Relaxed structures: R-3m PdCoO2(0001) on P6/mmm LaGa2(0001)

7 cells of PdCoO2(0001) on 3 of LaGa2(0001), with [5-4-10] along [1-100]; the film is strained by −0.5% and −0.5% in the plane and +0.4% along its normal. The learned potential PET-MAD placed the film on the substrate, for up to three pairs of terminations. DFT then relaxed up to 6 Å on each side of the interface, with the rest of the substrate held and the rest of the film rigid, and the same atoms of each slab alone.

The interface (14 Co, 18 Ga, 9 La, 28 O and 14 Pd atoms), relaxed in r2SCAN+rVV10:
83
Lattice="0 7.4186 0 -6.4247 -3.7093 0 0 0 35.84" pbc="T T F"
Ga -6.423 -1.245 6.709
Ga -6.422 1.227 6.709
Ga -2.139 1.227 6.709
Ga -4.281 2.464 6.709
Ga -4.281 4.937 6.709
Ga -2.139 6.173 6.709
La -4.277 -0.001 8.605
La -6.418 3.708 8.605
La -2.135 3.708 8.605
Ga -4.283 -2.473 10.774
Ga -2.142 -1.236 10.774
Ga -2.142 1.236 10.774
Ga -4.283 2.473 10.774
Ga 0 2.473 10.774
Ga 0 4.946 10.774
La -4.279 0 12.986
La -6.409 3.692 12.985
La -2.159 3.708 12.986
Ga -4.309 -2.455 15.223
Ga -2.138 -1.234 15.154
Ga -4.252 2.448 15.204
Ga -0.021 2.457 15.193
Ga -0.011 4.902 15.193
Ga -2.108 1.223 15.259
La -6.28 3.478 17.439
La -4.271 0.043 17.502
La -2.325 3.864 17.533
O -5.914 1.574 19.242
O -2.264 5.795 19.226
O -3.175 1.037 19.326
O -4.107 3.675 19.252
O -5.045 -1.108 19.353
O -0.442 0.537 19.422
O -1.298 3.111 19.381
Co -3.79 -2.158 20.318
Co -1.969 -0.036 20.345
Co -2.873 2.611 20.348
Co -1.024 4.748 20.318
Co -4.715 0.506 20.358
Co -0.113 2.092 20.401
Co -5.615 3.144 20.356
O -5.294 -2.692 21.315
O -3.495 -0.576 21.29
O -6.239 -0.003 21.31
O -1.668 1.55 21.322
O -4.399 2.09 21.295
O -2.557 4.215 21.277
O -0.73 6.323 21.287
Pd -5.311 -2.686 23.312
Pd -3.488 -0.569 23.303
Pd -6.239 -0.023 23.311
Pd -1.658 1.553 23.315
Pd -4.401 2.088 23.306
Pd -2.562 4.209 23.298
Pd -0.731 6.324 23.302
O -5.321 -2.684 25.297
O -3.486 -0.564 25.297
O -6.239 -0.034 25.297
O -1.65 1.556 25.297
O -4.403 2.085 25.297
O -2.568 4.205 25.297
O -0.732 6.325 25.297
Co -5.016 -1.094 26.259
Co -0.427 0.495 26.259
Co -3.18 1.025 26.259
Co -5.934 1.555 26.259
Co -1.345 3.145 26.259
Co -4.098 3.675 26.259
Co -2.263 5.794 26.259
O -3.792 -2.154 27.202
O -1.956 -0.035 27.202
O -4.71 0.495 27.202
O -0.12 2.085 27.202
O -2.874 2.615 27.202
O -5.627 3.145 27.202
O -1.038 4.734 27.202
Pd -3.78 -2.143 29.271
Pd -1.944 -0.023 29.271
Pd -4.698 0.506 29.271
Pd -0.109 2.096 29.271
Pd -2.862 2.626 29.271
Pd -5.616 3.156 29.271
Pd -1.026 4.746 29.271

The strained slab of R-3m PdCoO2(0001) alone (14 Co, 28 O and 14 Pd atoms), relaxed in r2SCAN+rVV10:
56
Lattice="0 7.4186 0 -6.4247 -3.7093 0 0 0 23.04" pbc="T T F"
O -5.012 -1.13 6.589
O -0.423 0.46 6.589
O -3.177 0.99 6.589
O -5.93 1.52 6.589
O -1.341 3.11 6.589
O -4.095 3.639 6.589
O -2.259 5.759 6.589
Co -1.953 -0.07 7.473
Co -4.706 0.46 7.473
Co -0.117 2.05 7.473
Co -2.871 2.58 7.474
Co -5.624 3.11 7.474
Co -1.035 4.699 7.473
Co -3.789 5.229 7.473
O -5.318 -2.719 8.466
O -3.483 -0.6 8.466
O -6.236 -0.07 8.466
O -1.647 1.52 8.466
O -4.401 2.05 8.466
O -2.565 4.169 8.466
O -0.729 6.289 8.466
Pd -5.319 -2.72 10.444
Pd -3.484 -0.6 10.444
Pd -6.237 -0.071 10.444
Pd -1.648 1.519 10.444
Pd -4.401 2.049 10.444
Pd -2.566 4.169 10.444
Pd -0.73 6.288 10.444
O -5.32 -2.721 12.446
O -3.485 -0.602 12.446
O -6.238 -0.072 12.446
O -1.649 1.518 12.446
O -4.403 2.048 12.446
O -2.567 4.168 12.446
O -0.731 6.287 12.446
Co -5.015 -1.132 13.407
Co -0.426 0.458 13.407
Co -3.18 0.988 13.407
Co -5.933 1.518 13.407
Co -1.344 3.107 13.407
Co -4.098 3.637 13.407
Co -2.262 5.757 13.407
O -1.955 -0.072 14.351
O -4.709 0.458 14.351
O -0.12 2.047 14.351
O -2.873 2.577 14.351
O -5.627 3.107 14.351
O -1.038 4.697 14.351
O -3.791 5.227 14.351
Pd -3.779 -2.181 16.419
Pd -1.944 -0.061 16.419
Pd -4.697 0.469 16.419
Pd -0.108 2.059 16.419
Pd -2.861 2.588 16.419
Pd -5.615 3.118 16.419
Pd -1.026 4.708 16.419

The interface (14 Co, 18 Ga, 9 La, 28 O and 14 Pd atoms), relaxed in r2SCAN+rVV10:
83
Lattice="0 7.4186 0 -6.4247 -3.7093 0 0 0 35.84" pbc="T T F"
La -6.424 -3.709 6.572
La -4.282 0.001 6.572
La -2.141 3.71 6.572
Ga -6.421 -1.241 8.506
Ga -6.422 1.233 8.479
Ga -2.139 1.233 8.479
Ga -4.28 2.468 8.506
Ga -4.281 4.942 8.479
Ga -2.138 6.178 8.506
La -4.275 0 10.819
La -6.417 3.709 10.819
La -2.134 3.709 10.819
Ga -4.283 -2.473 12.966
Ga -2.142 -1.236 12.966
Ga -2.142 1.236 12.966
Ga -4.283 2.473 12.966
Ga 0 2.473 12.966
Ga 0 4.946 12.966
La -4.197 0.032 15.25
La -6.418 3.624 15.245
La -2.203 3.755 15.252
Ga -6.419 -1.235 16.835
Ga -4.263 2.471 17.324
Ga -4.448 -2.49 17.422
Ga -6.31 1.106 17.397
Ga -2.06 1.369 17.412
Ga -2.126 6.167 17.589
Pd -6.387 -1.265 19.278
Pd -4.584 0.866 19.313
Pd -2.715 2.948 19.328
Pd -5.453 3.521 19.332
Pd -3.613 -1.771 19.52
Pd -1.794 0.299 19.515
Pd -0.917 5.105 19.512
O -6.381 -1.267 21.51
O -4.54 0.837 21.506
O -2.701 2.985 21.509
O -5.481 3.504 21.511
O -3.626 -1.795 21.58
O -1.791 0.321 21.578
O -0.878 5.092 21.577
Co -5.169 -2.329 22.495
Co -3.327 -0.201 22.514
Co -6.068 0.314 22.493
Co -1.482 1.923 22.494
Co -4.24 2.441 22.47
Co -2.407 4.555 22.515
Co -0.562 6.682 22.515
O -4.857 -0.741 23.466
O -0.265 0.859 23.467
O -3.02 1.398 23.461
O -5.754 1.908 23.461
O -1.173 3.5 23.466
O -3.945 4.02 23.462
O -2.099 6.152 23.482
Pd -4.853 -0.735 25.459
Pd -0.264 0.855 25.459
Pd -3.017 1.385 25.459
Pd -5.77 1.915 25.459
Pd -1.181 3.504 25.459
Pd -3.935 4.034 25.459
Pd -2.099 6.154 25.459
O -4.852 -0.732 27.422
O -0.263 0.858 27.422
O -3.016 1.388 27.422
O -5.77 1.918 27.422
O -1.181 3.508 27.422
O -3.934 4.038 27.422
O -2.099 6.157 27.422
Co -3.629 -1.791 28.413
Co -6.383 -1.261 28.413
Co -1.794 0.329 28.413
Co -4.547 0.859 28.413
Co -2.712 2.978 28.413
Co -5.465 3.508 28.413
Co -0.876 5.098 28.413
O -5.159 -2.32 29.284
O -3.323 -0.201 29.284
O -6.077 0.329 29.284
O -1.487 1.919 29.284
O -4.241 2.449 29.284
O -2.405 4.568 29.284
O -0.57 6.688 29.284

The strained slab of R-3m PdCoO2(0001) alone (14 Co, 28 O and 14 Pd atoms), relaxed in r2SCAN+rVV10:
56
Lattice="0 7.4186 0 -6.4247 -3.7093 0 0 0 23.04" pbc="T T F"
Pd -3.621 -1.798 6.605
Pd -6.374 -1.268 6.605
Pd -1.785 0.322 6.605
Pd -4.538 0.852 6.605
Pd -2.703 2.971 6.605
Pd -5.456 3.501 6.605
Pd -0.867 5.091 6.605
O -3.623 -1.804 8.659
O -6.376 -1.274 8.659
O -1.787 0.315 8.659
O -4.541 0.845 8.659
O -2.705 2.965 8.659
O -5.458 3.495 8.659
O -0.869 5.084 8.659
Co -5.153 -2.335 9.622
Co -3.317 -0.215 9.622
Co -6.071 0.315 9.622
Co -1.481 1.905 9.622
Co -4.235 2.435 9.622
Co -2.399 4.554 9.622
Co -0.564 6.674 9.622
O -4.847 -0.745 10.591
O -0.258 0.845 10.591
O -3.011 1.375 10.591
O -5.764 1.905 10.591
O -1.176 3.495 10.591
O -3.929 4.024 10.591
O -2.093 6.144 10.591
Pd -4.847 -0.743 12.593
Pd -0.258 0.847 12.593
Pd -3.011 1.377 12.593
Pd -5.765 1.907 12.593
Pd -1.175 3.497 12.593
Pd -3.929 4.026 12.593
Pd -2.093 6.146 12.593
O -4.846 -0.739 14.555
O -0.257 0.85 14.555
O -3.011 1.38 14.555
O -5.764 1.91 14.555
O -1.175 3.5 14.555
O -3.929 4.03 14.555
O -2.093 6.149 14.555
Co -3.624 -1.798 15.547
Co -6.377 -1.269 15.547
Co -1.788 0.321 15.547
Co -4.541 0.851 15.547
Co -2.706 2.971 15.547
Co -5.459 3.501 15.547
Co -0.87 5.09 15.547
O -5.153 -2.328 16.417
O -3.317 -0.209 16.417
O -6.071 0.321 16.417
O -1.482 1.911 16.417
O -4.235 2.441 16.417
O -2.399 4.561 16.417
O -0.564 6.68 16.417

The interface (14 Co, 18 Ga, 9 La, 28 O and 14 Pd atoms), relaxed in r2SCAN+rVV10:
83
Lattice="0 7.4186 0 -6.4247 -3.7093 0 0 0 36" pbc="T T F"
Ga -6.423 -1.245 6.576
Ga -6.422 1.227 6.577
Ga -2.139 1.227 6.577
Ga -4.281 2.464 6.576
Ga -4.281 4.937 6.577
Ga -2.139 6.173 6.576
La -4.277 -0.001 8.473
La -6.418 3.708 8.473
La -2.135 3.708 8.473
Ga -4.283 -2.473 10.642
Ga -2.142 -1.236 10.642
Ga -2.142 1.236 10.642
Ga -4.283 2.473 10.642
Ga 0 2.473 10.642
Ga 0 4.946 10.642
La -4.282 -0.012 12.884
La -6.423 3.706 12.876
La -2.141 3.704 12.875
Ga -4.275 2.451 15.028
Ga -0.003 2.462 15.029
Ga -2.131 6.165 15.02
Ga -6.413 1.225 15.096
Ga -2.14 1.22 15.097
Ga -4.282 4.923 15.086
La -4.268 -0.1 17.374
La -0.003 -0.002 17.461
La -2.131 3.706 17.471
Pd -6.17 -1.928 19.575
Pd -1.621 -0.46 19.586
Pd -2.46 2.17 19.616
Pd -5.158 2.763 19.612
Pd -0.597 4.414 19.598
Pd -3.468 4.916 19.582
Pd -4.329 0.171 19.816
O -6.142 -2.028 21.809
O -1.557 -0.443 21.816
O -2.472 2.211 21.822
O -5.225 2.737 21.819
O -0.637 4.325 21.816
O -3.385 4.861 21.811
O -4.305 0.079 21.896
Co -3.077 -0.981 22.796
Co -5.846 -0.448 22.795
Co -1.247 1.144 22.776
Co -3.997 1.686 22.797
Co -2.164 3.798 22.771
Co -4.922 4.329 22.772
Co -0.328 5.92 22.776
O -0.022 0.088 23.746
O -0.95 2.735 23.748
O -3.694 3.276 23.748
O -1.852 5.382 23.749
O -4.616 -1.511 23.757
O -2.769 0.617 23.758
O -5.536 1.152 23.757
Pd -4.612 -1.501 25.746
Pd -0.024 0.088 25.746
Pd -2.777 0.618 25.746
Pd -5.53 1.148 25.746
Pd -0.941 2.738 25.746
Pd -3.695 3.268 25.746
Pd -1.859 5.387 25.746
O -4.612 -1.498 27.709
O -0.023 0.092 27.709
O -2.776 0.622 27.709
O -5.53 1.151 27.709
O -0.941 2.741 27.709
O -3.694 3.271 27.709
O -1.859 5.391 27.709
Co -6.143 -2.027 28.7
Co -1.554 -0.438 28.7
Co -4.307 0.092 28.7
Co -2.472 2.212 28.7
Co -5.225 2.742 28.7
Co -0.636 4.332 28.7
Co -3.389 4.861 28.7
O -3.083 -0.967 29.571
O -5.836 -0.437 29.571
O -1.247 1.152 29.571
O -4.001 1.682 29.571
O -2.165 3.802 29.571
O -4.919 4.332 29.571
O -0.33 5.921 29.571
